Relaxed structures: amorphous Al54Sr46 oxynitride with 43% N

A learned potential made each cell by melting and quenching, and DFT then relaxed it at 0 K.

A cell of the glass, with its volume free (Al26N22O29Sr23), relaxed in r2SCAN+rVV10:
100
Lattice="11.343 0 0 0 11.343 0 0 0 11.343" pbc="T T T"
N 1.351 3.488 0.022
Sr 3.762 3.538 0.246
Al 10.065 10.582 0.214
N 10.917 0.844 0.325
Sr 8.977 7.968 0.407
N 8.21 10.637 0.466
O 8.585 2.481 0.554
Sr 4.973 7.895 0.646
Al 6.878 2.026 0.758
Al 0.87 1.976 0.977
O 3.446 5.791 1.096
Sr 8.258 4.912 1.347
N 6.06 3.581 1.36
Al 9.761 1.57 1.549
Sr 4.299 0.26 1.575
O 10.537 9.505 1.592
Sr 1.639 9.08 1.832
O 1.968 0.908 1.873
O 10.966 2.76 2.133
O 6.846 6.911 2.053
Al 7.749 10.967 2.214
O 3.937 9.376 2.261
N 6.654 1.075 2.421
Sr 1.205 4.765 2.457
O 9.371 0.384 2.894
Al 6.68 2.937 3.072
Sr 5.075 5.526 3.091
N 9.605 6.631 3.146
Al 9.82 9.922 3.145
O 1.261 7.057 3.308
N 7.964 9.404 3.312
Al 7.901 7.47 3.356
Al 1.986 1.071 3.603
N 8.287 3.691 3.623
O 3.717 0.604 4.011
N 2.195 2.876 4.05
Sr 5.424 9.49 4.03
Al 11.056 7.413 4.068
Al 8.96 5.283 4.254
N 10.766 9.187 4.443
Al 3.951 2.298 4.541
Sr 10.476 2.393 4.465
N 5.53 3.171 4.496
O 0.94 0.183 4.666
O 4.816 7.368 4.875
N 7.579 6.46 5.035
Sr 7.25 1.083 5.298
O 10.252 4.652 5.434
Sr 2.488 7.316 5.486
Al 0.276 10.196 5.675
Al 2.025 3.094 5.895
O 11.298 7.016 5.881
Al 5.978 6.713 6.027
Sr 8.903 8.444 5.992
O 5.854 10.714 6.112
Al 5.243 3.487 6.329
Sr 3.26 11.147 6.294
O 9.164 1.854 6.534
N 3.689 2.398 6.457
Al 0.126 5.383 6.53
O 1.671 9.425 6.471
O 0.72 2.066 6.624
N 1.891 4.782 6.596
Sr 8.182 4.228 6.694
N 5.228 5.247 6.925
Al 10.629 1.168 7.25
N 10.464 10.604 7.211
O 6.389 8.081 7.289
O 6.458 2.627 7.37
Al 3.445 5.287 7.644
Al 5.954 9.858 7.611
N 2.876 6.92 8.21
Sr 0.44 8.119 8.186
O 10.998 5.404 8.274
N 9.121 7.736 8.443
N 4.322 10.041 8.413
Sr 4.662 1.683 8.733
Sr 1.373 3.298 8.741
Al 9.434 9.769 8.678
Al 7.381 8.113 8.832
Al 3.421 8.469 8.808
N 7.454 10.097 8.84
Sr 8.224 1.805 8.92
O 10.674 1.823 8.888
O 8.394 4.632 9.062
O 3.678 4.204 9.158
Al 9.546 6.037 9.154
Sr 6.043 5.154 9.416
Sr 0.87 11.315 9.73
N 10.517 9.629 10.093
O 6.704 7.298 10.195
Al 3.859 10.374 10.209
O 3.251 0.676 10.408
O 6.441 1.256 10.522
N 2.71 8.913 10.457
Sr 10.343 3.533 10.626
Sr 1.949 6.214 10.611
Al 6.903 10.775 10.575
O 10.035 5.982 10.864
O 5.355 10.178 11.132

A cell of the glass, with its volume free (Al26N22O28Sr22), relaxed in r2SCAN+rVV10:
98
Lattice="11.2937 0 0 0 11.2937 0 0 0 11.2937" pbc="T T T"
Sr 8.76 3.597 0.109
Al 10.816 11.179 0.09
N 6.285 2.879 0.315
O 11.01 4.052 0.539
Al 0.217 7.89 0.622
O 1.573 9.024 0.555
O 1.085 6.367 0.792
Sr 3.481 7.311 0.971
N 3.169 1.832 1.086
Sr 5.26 0.496 1.24
O 4.571 9.415 1.453
Sr 0.758 2.233 1.564
Al 9.318 9.776 1.669
N 10.252 0.139 1.77
Al 0.221 5.175 1.763
N 10.33 8.267 1.939
Al 6.125 3.596 2.049
N 4.869 4.94 2.164
Sr 7.835 6.552 2.192
Sr 2.185 10.673 2.338
N 7.675 9.508 2.4
O 7.834 3.989 2.524
O 1.516 4.493 2.714
O 10.159 5.576 2.893
O 5.644 2.269 3.212
Sr 3.323 2.863 3.406
Al 10.551 0.735 3.54
Sr 7.785 1.357 3.473
Al 10.466 7.349 3.543
O 3.588 7.358 3.537
Sr 5.403 8.996 3.625
Al 4.554 5.889 3.672
N 10.008 2.55 3.786
Al 9.17 4.177 3.771
N 1.06 1.164 3.966
Al 1.61 5.456 4.207
O 6.141 6.535 4.214
Al 8.42 9.421 4.158
N 0.854 7.175 4.361
O 2.929 9.806 4.398
N 9.58 10.869 4.639
N 8.904 7.672 4.663
Al 2.453 8.109 4.708
O 3.334 5.103 4.805
Al 0.223 2.624 4.888
O 0.64 4.38 5.219
O 7.085 10.121 5.211
N 8.506 4.837 5.345
Al 7.566 6.399 5.329
Sr 5.992 3.713 5.707
Sr 0.749 10.436 5.679
Al 8.354 -0.001 5.997
Sr 4.461 0.164 5.971
N 7.486 1.676 6.053
O 3.957 2.439 6.42
Sr 10.478 6.353 6.455
O 2.467 8.226 6.51
O 0.102 2.295 6.621
Sr 2.265 4.104 6.929
O 6.667 6.5 6.895
Sr 9.324 3.292 7.132
Sr 7.154 8.827 7.314
O 2.357 11.093 7.269
Al 7.301 1.284 7.817
O 11.056 8.698 7.757
N 8.368 10.931 7.809
Sr 4.26 6.957 7.911
Al 1.368 7.965 7.876
O 1.48 6.231 8.012
N 5.001 9.744 7.963
Al 4.245 2.657 8.207
O 4.775 4.378 8.169
Al 3.267 10.075 8.325
Sr 0.825 1.138 8.435
N 5.615 1.511 8.632
O 9.782 5.191 8.893
O 8.555 7.857 9.045
Sr 6.699 5.428 9.163
O 2.179 8.898 9.156
Al 10.015 8.881 9.204
N 2.689 2.678 9.314
Al 5.315 11.047 9.275
N 8.31 1.954 9.355
Al 8.416 11.278 9.627
Sr 0.77 5.028 9.925
Al 9.324 6.533 9.935
N 3.6 11.008 10.04
Al 6.658 1.789 10.227
O 4.988 6.788 10.277
O 10.773 7.55 10.3
N 9.664 10.181 10.472
N 6.724 11.148 10.493
Al 2.107 10.066 10.561
Al 2.78 1.336 10.655
N 1.112 0.354 10.81
Sr 4.141 4.071 11.159
O 8.216 6.011 11.155
Sr 6.46 8.759 11.206

A cell of the glass, with its volume free (Al26N22O29Sr23), relaxed in r2SCAN+rVV10:
100
Lattice="11.3921 0 0 0 11.3921 0 0 0 11.3921" pbc="T T T"
Sr 6.663 5.806 0.054
O 7.224 2.172 0.328
O 0.266 10.299 0.324
Al 9.869 10.462 0.419
Al 5.999 0.808 0.458
O 11.083 3.998 0.514
N 1.54 7.721 0.773
Al 2.814 1.145 1.141
Al 1.529 9.5 1.335
Sr 9.522 1.914 1.496
O 4.8 5.18 1.457
N 2.96 10.692 1.498
N 4.664 1.516 1.583
N 6.283 10.637 1.708
Sr 2.609 4.342 1.795
N 6.863 7.598 1.803
Al 10.627 4.602 2.142
N 8.78 4.998 2.219
N 9.439 10.723 2.248
Sr 6.552 3.441 2.284
Al 0.463 7.372 2.25
Al 4.576 11.062 2.329
O 9.954 7.721 2.372
Al 8.4 6.817 2.617
O 2.384 1.892 2.817
Al 7.734 11.166 2.831
N 0.54 5.665 2.899
Al 6.396 8.999 2.854
N 0.749 9.065 3.026
O 10.886 3.029 3.124
Al 10.339 9.33 3.102
O 7.792 1.479 3.289
Al 4.152 1.942 3.398
Sr 5.203 6.305 3.538
Al 0.991 2.429 3.843
O 4.896 8.878 3.939
Sr 2.03 10.731 4.077
N 4.536 0.271 4.176
N 7.225 10.082 4.306
N 4.785 3.351 4.401
Al 1.31 5.426 4.534
N 7.895 7.097 4.455
N 1.723 3.677 4.844
O 3.084 5.889 4.754
Sr 9.824 0.578 4.905
O 0.697 1.078 4.901
O 9.919 9.394 4.875
Sr 9.597 4.829 4.987
Al 5.483 10.282 5.021
Al 8.292 8.818 5.171
Sr 6.718 1.808 5.414
Al 3.4 4.168 5.395
O 0.364 6.001 5.89
Sr 3.32 7.974 5.907
O 8.928 2.698 6.15
Al 7.227 6.76 6.098
O 1.747 9.951 6.334
Sr 3.576 1.259 6.433
Sr 11.302 8.211 6.526
N 5.551 6.991 6.759
Sr 0.659 2.677 6.946
O 8.248 5.552 6.877
N 5.364 10.288 6.954
N 8.04 8.305 7.09
O 3.226 3.821 7.15
O 7.776 0.434 7.425
N 10.589 0.664 7.423
Al 0.752 11.033 7.383
Al 6.188 8.672 7.536
Al 9.063 1.674 7.591
O 5.44 1.888 7.711
Sr 6.626 4.192 8.027
O 2.018 0.713 8.071
Al 8.758 6.762 8.143
Al 6.153 0.326 8.163
Sr 1.48 5.537 8.167
Al 4.691 6.788 8.43
N 2.97 7.42 8.389
O 10.472 6.74 8.47
O 0.363 9.795 8.618
Sr 9.269 10.209 8.622
Sr 3.159 9.792 8.802
O 8.366 2.594 9.003
O 0.305 3.432 9.208
O 5.593 8.275 9.193
O 5.042 5.36 9.443
Sr 3.767 3.126 9.506
O 7.959 6.026 9.499
N 6.328 0.275 10.041
Sr 0.422 0.726 10.03
Sr 9.684 4.446 9.967
Al 7.925 1.359 10.253
Sr 11.362 8.103 10.329
O 2.2 4.881 10.606
N 9.433 0.538 10.77
Al 1.046 3.588 10.808
O 9.242 9.113 10.833
Sr 3.441 6.776 11.12
Sr 6.928 9.179 11.084
N 2.045 2.17 11.308

A cell of the glass, with its volume free (Al28N22O31Sr22), relaxed in r2SCAN+rVV10:
103
Lattice="11.5563 0 0 0 11.5563 0 0 0 11.5563" pbc="T T T"
O 0.988 0.496 0.054
N 9.444 11 0.214
Sr 9.448 3.304 0.366
Al 8.866 9.246 0.409
O 7.089 9.587 0.483
N 5.7 4.989 0.68
O 4.465 7.587 0.656
O 5.467 0.194 0.816
Al 11.018 0.048 0.896
O 0.23 9.974 1.139
Al 1.963 10.744 1.105
Al 6.163 3.156 1.178
N 9.246 7.724 1.435
Sr 0.848 5.235 1.525
Al 4.63 6.073 1.564
N 4.62 2.678 2.159
O 3.146 5.373 2.151
Sr 7.608 5.629 2.209
N 2.774 0.463 2.255
Al 4.653 0.824 2.311
N 11.023 1.219 2.313
N 7.655 2.985 2.324
Sr 7.995 0.509 2.416
O 10.05 5.173 2.547
Sr 5.573 9.346 2.48
Al 0.352 9.065 2.626
O 2.059 9.6 2.73
Al 1.267 1.49 2.847
Al 10.232 6.925 2.775
O 1.757 3.171 3.044
Al 3.427 3.821 2.969
N 0.424 7.317 2.987
O 5.255 6.768 3.053
N 5.666 0.089 3.696
Sr 2.791 7.499 3.708
O 10.743 10.023 3.701
Al 10.887 0.295 3.942
Al 2.503 10.931 3.859
Sr 9.562 3.35 4.016
O 9.542 7.442 4.411
N 1.097 0.498 4.495
Sr 5.938 2.603 4.531
Al 5.953 6.771 4.641
O 6.522 8.423 4.557
O 9.48 0.977 4.72
O 3.869 4.187 4.665
O 7.271 5.597 4.662
Al 10.126 9.028 5.02
N 3.418 10.062 5.185
Al 4.92 11.191 5.387
Al 8.615 6.389 5.473
Sr 2.338 2.431 5.701
O 2.519 6.624 5.823
O 8.834 9.81 5.89
O 9.559 5.066 6.044
Sr 0.233 6.352 5.99
Al 7.252 9.06 5.985
O 4.433 1.233 6.052
Al 3.624 5.296 6.103
O 5.076 6.363 6.09
O 11.3 8.714 6.27
O 7.881 7.454 6.733
N 6.135 10.319 6.741
Sr 1.183 10.59 6.657
Sr 8.577 0.54 6.877
Sr 3.861 8.477 7.063
Sr 6.754 5.034 7.319
O 0.692 2.77 7.446
N 3.316 4.244 7.559
N 7.3 2.647 7.731
Sr 10.056 3.841 8.073
Sr 9.664 8.567 8.082
Sr 4.753 2.171 8.209
Al 1.572 4.134 8.264
N 0.332 5.59 8.305
O 2.336 9.783 8.54
Al 6.211 10.629 8.496
O 10.381 10.782 8.857
Sr 0.545 1.414 9.44
O 6.049 5.668 9.422
Al 7.658 2.059 9.472
N 7.358 0.018 9.59
O 3.315 0.73 9.551
N 9.538 1.901 9.78
N 5.185 9.863 9.753
Al 3.411 10.53 9.765
Al 9.266 0.074 10.037
Sr 3.711 5.29 10.02
Al 0.727 5.631 10.085
N 1.633 3.879 10.194
Sr 0.531 9.202 10.242
O 9.123 8.192 10.42
Sr 6.435 7.728 10.579
Al 6.708 4.698 10.737
N 1.884 6.927 10.787
N 6.713 2.866 10.863
Al 6.238 10.869 11.06
O 8.234 5.509 11.176
O 10.883 5.698 11.185
N 2.758 9.847 11.348
Al 9.491 6.718 11.426
Sr 3.041 2.02 11.544
Al 2.99 8.103 11.471

A cell of the glass, with its volume free (Al26N22O29Sr23), relaxed in r2SCAN+rVV10:
100
Lattice="11.3619 0 0 0 11.3619 0 0 0 11.3619" pbc="T T T"
N 5.138 10.735 0.1
Al 2.43 4.816 0.271
Sr 5.96 3.949 0.628
O 6.981 8.294 0.585
Sr 3.703 1.31 0.768
Al 10.635 5.242 0.953
N 6.86 1.693 1.216
O 10.195 6.97 1.156
N 10.889 9.935 1.248
N 9.839 1.483 1.338
N 8.942 4.321 1.346
N 3.707 5.43 1.487
N 0.964 4.658 1.565
N 1.522 7.733 1.727
Al 8.407 2.596 1.904
Sr 4.872 7.948 2.032
Al 11.105 8.235 2.028
Sr 2.087 10.171 2.034
Sr 7.728 10.329 2.007
Al 10.665 0.154 2.239
Al 2.037 6.077 2.36
Sr 8.397 6.579 2.808
Al 6.181 1.495 2.965
O 0.829 0.657 3.071
N 4.338 1.557 3.077
O 3.901 9.578 3.278
N 7.436 2.763 3.522
Sr 11.278 3.054 3.469
O 9.534 11.184 3.537
Sr 3.625 3.858 3.573
O 10.188 8.31 3.568
Al 4.417 11.179 3.777
N 6.6 7.939 4.025
N 6.303 11.16 3.996
O 2.261 5.934 4.126
Al 10.13 9.873 4.512
O 5.509 5.015 4.56
Al 1.321 0.311 4.84
Al 6.896 3.882 4.8
Al 6.854 9.545 4.925
O 10.991 5.359 4.97
O 3.091 11.253 5.048
O 7.999 5.325 5.06
Sr 8.234 1.047 5.23
Al 6.176 6.602 5.164
Sr 2.653 8.769 5.33
N 0.411 10.085 5.311
O 9.737 3.013 5.488
O 8.619 9.622 5.488
N 1.059 1.935 5.633
Al 1.282 5.667 5.556
Al 9.538 4.705 5.754
Sr 10.252 7.587 6.114
O 6.419 2.93 6.247
Sr 4.734 0.758 6.54
Al 10.815 2.046 6.545
O 6.091 9.918 6.515
O 2.037 4.492 6.66
O 1.212 7.052 6.661
Sr 4.521 4.478 6.83
N 5.543 6.874 6.861
Al 1.807 2.702 7.187
N 9.645 0.791 7.257
O 9.507 5.406 7.329
Al 5.376 8.625 7.529
O 3.629 9.058 7.613
N 3.436 2.282 7.921
Sr 0.059 10.211 7.854
Sr 8.082 10.292 8.033
N 0.21 2.663 8.217
Sr 7.772 6.668 8.271
O 9.606 8.443 8.308
Sr 2.963 6.881 8.364
Sr 7.137 3.086 8.58
Sr 0.157 5.147 8.559
Al 10.163 1.552 8.832
O 4.67 4.662 9.245
N 6.242 8.678 9.161
Al 3.979 3.031 9.47
Sr 3.444 10.17 9.795
N 10.639 0.145 9.998
N 8.998 2.408 10.022
O 5.411 2.098 10.2
O 7.495 4.968 10.16
O 0.963 8.944 10.285
O 1.808 6.036 10.43
Sr 5.46 6.666 10.476
O 10.494 4.858 10.594
Sr 9.416 8.556 10.732
Al 6.424 9.583 10.748
N 7.798 10.932 10.7
O 2.833 3.264 10.847
Al 8.919 4.088 10.814
O 3.548 8.046 10.838
Al 9.173 0.812 11.036
Sr 0.483 2.382 11
Al 0.368 10.501 11.023
Al 6.347 0.734 11.116
Al 1.881 7.664 11.236
O 1.823 0.097 11.342

A cell of the glass, with its volume free (Al26N22O28Sr22), relaxed in r2SCAN+rVV10:
98
Lattice="11.2806 0 0 0 11.2806 0 0 0 11.2806" pbc="T T T"
O 7.422 10.9 0.198
Al 0.399 1.975 0.329
Al 6.379 4.689 0.5
O 3.844 1.259 0.603
O 6.838 2.984 0.693
O 0.984 9.033 0.847
O 7.986 5.5 0.889
N 10.815 3.206 1.353
N 5.311 5.922 1.364
O 7.478 8.241 1.406
Al 7.957 9.97 1.619
Sr 6.001 1.025 1.725
N 1.069 0.746 1.835
Sr 2.665 5.207 1.95
Sr 4.604 8.509 1.945
Al 2.862 1.219 2.039
Sr 9.965 7.542 2.024
N 9.77 10.081 1.987
Al 0.332 10.213 2.071
Al 6.883 6.605 2.297
Sr 8.62 3.645 2.425
Al 0.576 2.56 2.688
O 2.396 2.817 2.855
O 0.664 6.375 2.89
O 3.876 0.351 3.245
N 7.364 10.682 3.32
O 3.209 7.231 3.513
N 8.31 6.059 3.632
N 6.002 7.599 3.744
N 0.784 9.388 3.715
Al 9.221 10.352 3.734
O 7.033 2.365 3.82
Al 1.513 7.638 3.773
O 11.028 3.112 4.125
Sr 4.545 2.524 4.302
Al 7.573 0.839 4.544
Al 4.615 6.61 4.497
Al 7.679 7.566 4.551
O 4.674 4.843 4.686
Sr 10.646 5.471 4.727
O 9.361 8.741 4.678
Sr 1.894 0.168 4.845
N 9.444 0.481 4.964
Sr 5.315 9.926 5.019
Al 10.255 2.171 5.347
Al 11.185 8.884 5.295
Sr 7.132 4.476 5.374
N 1.099 7.402 5.641
N 6.775 0.641 6.188
O 0.293 1.397 6.243
N 4.133 7.028 6.304
N 7.102 7.846 6.251
Al 2.709 8.124 6.303
N 3.788 1.797 6.517
N 9.173 3.127 6.468
N 2.923 9.902 6.615
Al 10.412 0.142 6.72
Sr 3.022 4.578 6.651
O 9.422 5.87 6.805
Sr 8.241 9.831 6.945
N 11.087 9.761 6.897
Al 5.494 1.47 7.246
Al 8.071 1.76 7.24
Al 5.676 7.199 7.229
Al 8.142 6.882 7.385
Al 3.289 0.296 7.573
O 6.762 5.664 7.602
Al 9.784 4.367 7.748
Sr 11.15 7.169 8.02
Al 1.429 9.881 7.96
N 9.232 0.586 8.104
N 6.627 2.621 8.152
O 4.813 0.401 8.546
N 0.176 4.619 8.516
O 8.811 8.009 8.549
Sr 0.379 1.997 8.582
N 1.889 0.205 8.686
Al 6.927 4.292 8.754
O 5.778 7.862 8.827
O 3.179 4.664 8.978
O 8.662 4.374 9.172
N 1.341 8.62 9.309
Al 1.598 4.62 9.706
Sr 5.848 10.013 9.781
Sr 4.176 2.607 9.904
Sr 10.208 10.007 10.039
O 5.958 4.86 10.079
Sr 4.077 6.741 10.113
Sr 8.388 1.697 10.373
Sr 7.628 7.177 10.475
O 10.703 1.001 10.59
O 1.547 3.04 10.613
Sr 2.488 10.543 10.828
O 1.587 6.037 10.919
O 10.39 7.398 10.889
Al 0.868 7.751 10.851
Sr 10.254 4.975 10.982
O 4.266 9.025 11.048
